Relaxed structures from a DFT study of these cases:
- an inhibitor layer of octylphosphonic acid (bound by OctPO3H2 + NH2* → PC8H18O3* + NH3) on amorphous Si3N4 with 4.3 NH2 and 4.3 NH per nm²
- a full inhibitor layer of octylphosphonic acid (bound by OctPO3H2 + NH2* → PC8H18O3* + NH3) on amorphous Si3N4 with 4.3 NH2 and 4.3 NH per nm²

They can include metastable forms and reference structures, such as a clean host or a free molecule. Learned potentials proposed many of the starting structures, and made any amorphous part.

A slab (H28N46Si31), relaxed in r2SCAN+rVV10 with the first 39 atoms held:
105
Lattice="10.7284 0 0 0.5929 10.8538 0 0 0 35" pbc="T T F"
H 2.188 4.547 6
H 5.754 2.33 6.18
H 10.494 4.261 6.169
H 3.997 7.335 6.398
H 6.981 8.052 6.418
H 3.483 2.948 6.589
H 6.258 10.457 6.727
H 5.228 4.859 6.786
Si 1.007 4.577 6.898
H 1.956 8.568 7.009
H 10.335 1.802 7.178
N 3.734 6.919 7.282
Si 5.192 1.868 7.478
N 3.711 2.662 7.536
N 8.811 6.255 7.483
H 2.967 10.382 7.474
N 5.474 0.144 7.553
H 8.732 0.884 7.606
H 11.187 8.916 7.608
N 0.959 6.191 7.706
Si 7.428 7.49 7.714
N 8.138 0.096 7.828
Si 4.791 5.75 7.882
Si 2.231 7.385 7.867
N 10.335 8.554 8.019
N 1.193 3.546 8.275
Si 10.277 6.88 8.401
N 3.258 10.443 8.433
Si 10.619 2.415 8.501
N 6.178 6.616 8.522
Si 6.697 0.455 8.707
N 6.376 2.136 8.839
Si 2.889 3.427 8.774
Si 9.291 9.658 8.783
Si 8.696 4.95 8.914
N 7.897 8.588 8.904
N 9.094 3.269 8.985
N 3.942 4.813 9.137
N 2.371 7.853 9.543
Si 2.261 0.795 9.616
N 0.538 1.137 9.561
Si 3.485 9.261 9.629
Si 7.496 3.029 9.838
N 9.803 5.96 9.787
N 7.274 4.74 9.892
N 3.076 2.261 9.996
N 4.979 8.626 9.999
Si 6.638 8.917 10.039
Si 6.423 6.199 10.216
N 7.101 10.531 10.344
N 9.643 10.519 10.316
Si 3.916 5.099 10.822
N 3.425 10.559 10.807
Si 10.523 0.268 10.897
Si 1.962 7.07 11.101
N 7.037 7.589 11.098
N 5.012 6.284 11.249
N 2.29 5.348 11.266
N 7.787 2.46 11.458
Si 10.041 5.742 11.45
Si 8.422 10.338 11.511
Si 3.652 2.448 11.621
N 4.63 3.793 11.596
Si 4.699 7.945 11.615
N 0.963 9.683 11.612
N 10.531 4.113 11.831
N 11.108 7.057 11.759
N 3.033 7.994 12.142
N 4.74 1.269 12.238
N 10.479 1.355 12.269
Si 9.434 2.774 12.274
Si 4.377 10.706 12.261
Si 1.469 4.262 12.397
Si 10.635 8.577 12.423
N 8.957 8.863 12.376
Si 6.448 1.776 12.541
H 5.078 4.028 12.475
N 8.729 6.023 12.514
Si 7.919 7.507 12.541
N 2.223 2.693 12.58
N 5.262 9.278 12.585
Si 2.144 9.367 12.838
N 7.384 0.391 12.898
Si 1.268 1.397 13.224
H 8.583 5.32 13.229
N 2.944 10.831 13.316
H 5.763 9.12 13.454
H 7.846 10.672 13.72
N 6.192 2.854 13.842
N 9.003 3.201 13.907
N 0.858 8.815 13.877
N 1.616 4.978 13.956
N 7.028 7.631 14.031
H 1.296 5.928 14.068
H 6.901 3.479 14.189
H 6.373 6.884 14.232
H 8.556 2.445 14.415
H 5.351 2.805 14.393
H 9.849 3.431 14.42
H 0.965 8.148 14.627
H 1.363 4.404 14.748
N 0.781 1.824 14.833
H 7.613 7.767 14.846
H 10.727 1.273 15.166
H 1.537 1.711 15.499

A slab (H28N46Si31), relaxed in r2SCAN+rVV10 with the first 39 atoms held:
105
Lattice="10.7284 0 0 0.5929 10.8538 0 0 0 35" pbc="T T F"
H 2.188 4.547 6
H 5.754 2.33 6.18
H 10.494 4.261 6.169
H 3.997 7.335 6.398
H 6.981 8.052 6.418
H 3.483 2.948 6.589
H 6.258 10.457 6.727
H 5.228 4.859 6.786
Si 1.007 4.577 6.898
H 1.956 8.568 7.009
H 10.335 1.802 7.178
N 3.734 6.919 7.282
Si 5.192 1.868 7.478
N 3.711 2.662 7.536
N 8.811 6.255 7.483
H 2.967 10.382 7.474
N 5.474 0.144 7.553
H 8.732 0.884 7.606
H 11.187 8.916 7.608
N 0.959 6.191 7.706
Si 7.428 7.49 7.714
N 8.138 0.096 7.828
Si 4.791 5.75 7.882
Si 2.231 7.385 7.867
N 10.335 8.554 8.019
N 1.193 3.546 8.275
Si 10.277 6.88 8.401
N 3.258 10.443 8.433
Si 10.619 2.415 8.501
N 6.178 6.616 8.522
Si 6.697 0.455 8.707
N 6.376 2.136 8.839
Si 2.889 3.427 8.774
Si 9.291 9.658 8.783
Si 8.696 4.95 8.914
N 7.897 8.588 8.904
N 9.094 3.269 8.985
N 3.942 4.813 9.137
N 2.371 7.853 9.543
Si 2.261 0.794 9.616
N 0.539 1.137 9.561
Si 3.485 9.26 9.629
Si 7.497 3.029 9.838
N 9.803 5.961 9.787
N 7.275 4.74 9.893
N 3.074 2.261 9.998
N 4.979 8.626 9.998
Si 6.638 8.917 10.039
Si 6.424 6.199 10.216
N 7.101 10.531 10.343
N 9.644 10.519 10.316
Si 3.916 5.099 10.822
N 3.426 10.558 10.807
Si 10.523 0.268 10.897
Si 1.963 7.069 11.102
N 7.037 7.589 11.098
N 5.013 6.283 11.25
N 2.291 5.347 11.267
Si 10.04 5.743 11.45
N 7.787 2.46 11.458
Si 8.423 10.339 11.511
Si 3.651 2.447 11.621
N 4.63 3.793 11.597
Si 4.699 7.944 11.613
N 0.963 9.684 11.613
N 10.53 4.113 11.828
N 11.109 7.056 11.76
N 3.034 7.995 12.141
N 4.74 1.269 12.239
N 10.479 1.357 12.267
Si 9.433 2.774 12.272
Si 4.378 10.705 12.261
Si 1.467 4.26 12.396
Si 10.636 8.578 12.424
N 8.958 8.864 12.377
Si 6.446 1.775 12.543
H 5.074 4.032 12.476
N 8.731 6.026 12.515
Si 7.919 7.509 12.542
N 2.222 2.692 12.581
N 5.261 9.277 12.586
Si 2.145 9.368 12.838
N 7.383 0.391 12.899
Si 1.268 1.395 13.226
H 8.58 5.32 13.228
N 2.946 10.831 13.317
H 5.768 9.121 13.451
H 7.847 10.672 13.72
N 6.194 2.847 13.85
N 9.005 3.203 13.905
N 0.86 8.815 13.877
N 1.604 4.966 13.962
N 7.029 7.635 14.032
H 1.237 5.899 14.088
H 6.895 3.49 14.182
H 6.358 6.902 14.228
H 8.555 2.451 14.417
H 5.342 2.822 14.383
H 9.85 3.436 14.418
H 0.972 8.141 14.62
H 1.369 4.368 14.743
N 0.771 1.802 14.836
H 7.615 7.759 14.848
H 10.682 1.284 15.134
H 1.502 1.636 15.518

A slab (C32H92N42O12P4Si31), relaxed in r2SCAN+rVV10 with the first 39 atoms held:
213
Lattice="10.7284 0 0 0.5929 10.8538 0 0 0 35" pbc="T T F"
H 2.188 4.547 6
H 5.754 2.33 6.18
H 10.494 4.261 6.169
H 3.997 7.335 6.398
H 6.981 8.052 6.418
H 3.483 2.948 6.589
H 6.258 10.457 6.727
H 5.228 4.859 6.786
Si 1.007 4.577 6.898
H 1.956 8.568 7.009
H 10.335 1.802 7.178
N 3.734 6.919 7.282
Si 5.192 1.868 7.478
N 3.711 2.662 7.536
N 8.811 6.255 7.483
H 2.967 10.382 7.474
N 5.474 0.144 7.553
H 8.732 0.884 7.606
H 11.187 8.916 7.608
N 0.959 6.191 7.706
Si 7.428 7.49 7.714
N 8.138 0.096 7.828
Si 4.791 5.75 7.882
Si 2.231 7.385 7.867
N 10.335 8.554 8.019
N 1.193 3.546 8.275
Si 10.277 6.88 8.401
N 3.258 10.443 8.433
Si 10.619 2.415 8.501
N 6.178 6.616 8.522
Si 6.697 0.455 8.707
N 6.376 2.136 8.839
Si 2.889 3.427 8.774
Si 9.291 9.658 8.783
Si 8.696 4.95 8.914
N 7.897 8.588 8.904
N 9.094 3.269 8.985
N 3.942 4.813 9.137
N 2.371 7.853 9.543
Si 2.258 0.792 9.616
N 0.538 1.144 9.557
Si 3.489 9.253 9.621
Si 7.485 3.038 9.849
N 9.798 5.965 9.795
N 7.275 4.748 9.888
N 3.078 2.258 9.996
N 4.982 8.644 10.025
Si 6.64 8.915 10.04
Si 6.422 6.204 10.22
N 7.098 10.53 10.334
N 9.633 10.54 10.309
Si 3.94 5.073 10.834
N 3.387 10.534 10.809
Si 10.495 0.319 10.89
Si 1.979 7.038 11.08
N 7.025 7.596 11.115
N 5.001 6.29 11.212
N 2.301 5.328 11.257
N 7.747 2.497 11.485
Si 10.021 5.759 11.467
Si 8.41 10.339 11.503
Si 3.658 2.46 11.621
Si 4.716 7.932 11.636
N 0.928 9.719 11.605
N 4.661 3.793 11.665
N 0.395 7.068 11.733
N 10.526 4.139 11.861
N 4.739 1.246 12.149
N 3.022 7.976 12.124
Si 4.384 10.702 12.24
N 10.465 1.392 12.269
Si 9.396 2.807 12.332
Si 10.609 8.575 12.322
N 8.958 8.863 12.342
Si 1.451 4.268 12.368
Si 6.427 1.736 12.521
N 8.735 6.056 12.549
N 2.209 2.717 12.561
H 4.787 4.142 12.628
Si 7.909 7.52 12.563
N 5.241 9.268 12.624
Si 2.188 9.385 12.71
N 7.367 0.369 12.866
Si 1.275 1.412 13.192
H 8.571 5.329 13.247
N 2.909 10.838 13.27
H 5.37 9.135 13.63
H 7.901 10.775 13.771
O 6.199 2.567 13.929
N 8.961 3.31 13.902
O 1.47 5.001 13.873
N 0.885 8.712 13.853
O 7.092 7.613 13.966
O 4.019 5.173 14.052
H 1.09 7.831 14.317
H 8.168 2.906 14.376
H 9.728 3.474 14.542
H 0.648 9.42 14.608
O 0.857 1.736 14.749
P 2.761 5.126 14.833
O 4.058 1.977 15.221
H 2.783 7.441 15.222
P 5.577 1.953 15.299
O 6.141 0.574 15.514
P 6.875 7.938 15.516
O 5.751 9.052 15.466
H 8.611 9.623 15.543
H 6.09 10.014 15.528
H 3.25 3.153 15.584
H 3.089 0.882 15.806
O 2.653 3.949 15.849
C 2.469 6.587 15.832
O 11.279 10.484 15.871
P 0.901 0.769 16.025
H 5.925 4.157 16.038
H 1.403 6.686 16.07
O 2.373 0.276 16.18
H 9.162 8.072 16.19
C 8.324 8.776 16.173
O 6.505 6.731 16.265
H 7.26 3.101 16.474
C 6.168 3.174 16.463
H 4.343 6.311 16.848
H 0.757 2.899 16.974
C 3.316 6.581 17.108
H 3.708 8.693 17.092
C 0.561 1.903 17.38
H 8.582 0.187 17.553
H 10.228 1.843 17.632
C 7.984 9.262 17.593
H 7.036 9.807 17.569
H 4.505 3.049 17.82
H 2.939 5.81 17.789
C 3.334 7.941 17.793
C 5.599 3.055 17.877
H 2.312 8.248 18.059
H 8.125 4.053 18.185
H 5.796 5.157 18.228
H 7.821 8.391 18.236
H 10.007 9.668 18.245
C 9.034 10.174 18.208
H 2.461 1.406 18.265
H 5.898 2.1 18.328
C 1.459 1.681 18.604
H 1.878 3.764 18.823
C 6.045 4.228 18.751
H 5.21 7.566 18.755
H 7.712 6.362 18.918
C 4.212 7.925 19.036
H 4.803 9.996 19.029
C 7.533 4.247 19.088
H 10.03 5.323 19.088
H 1.097 0.833 19.193
H 7.094 0.348 19.529
C 1.583 2.927 19.47
H 9.697 7.747 19.487
C 8.623 10.632 19.602
H 9.326 1.496 19.682
H 5.469 4.226 19.682
C 7.973 5.592 19.654
C 4.341 9.278 19.721
H 7.77 3.438 19.793
H 1.281 6.748 19.797
H 3.815 7.195 19.755
H 0.613 3.2 19.902
H 3.342 9.676 19.946
C 9.463 5.672 19.962
H 3.528 2.31 20.126
H 8.393 9.756 20.223
C 9.083 0.624 20.303
C 9.931 7.077 20.321
H 10.01 0.043 20.39
H 3.269 4.8 20.428
C 2.63 2.763 20.566
H 7.395 5.824 20.558
C 0.692 7.149 20.628
H 9.713 4.982 20.778
H 1.023 8.177 20.801
H 6.139 8.763 20.783
C 5.154 9.197 21.006
H 5.286 0.368 21.05
C 3.022 4.081 21.22
H 9.354 7.445 21.178
H 2.275 2.054 21.323
H 0.942 6.565 21.516
H 7.718 1.659 21.608
C 8.66 1.099 21.685
H 9.919 2.838 21.745
H 5.009 3.394 21.672
H 4.971 5.911 21.673
H 4.666 8.494 21.692
C 5.342 10.532 21.713
H 2.162 4.506 21.752
H 3.77 0.135 21.892
C 4.212 3.968 22.165
H 8.439 0.23 22.316
H 10.648 1.404 22.438
C 9.707 1.964 22.372
C 4.766 5.327 22.578
H 6.824 4.717 22.847
H 7.061 9.909 22.874
C 6.091 10.389 23.03
H 3.936 3.389 23.055
H 3.999 5.882 23.128
C 6.037 5.227 23.409
H 5.679 0.502 23.505
H 8.346 2.986 23.714
H 6.415 6.212 23.69
H 5.528 9.768 23.731
C 9.279 2.419 23.76
H 10.032 3.055 24.229
H 5.868 4.659 24.327
H 9.108 1.562 24.417
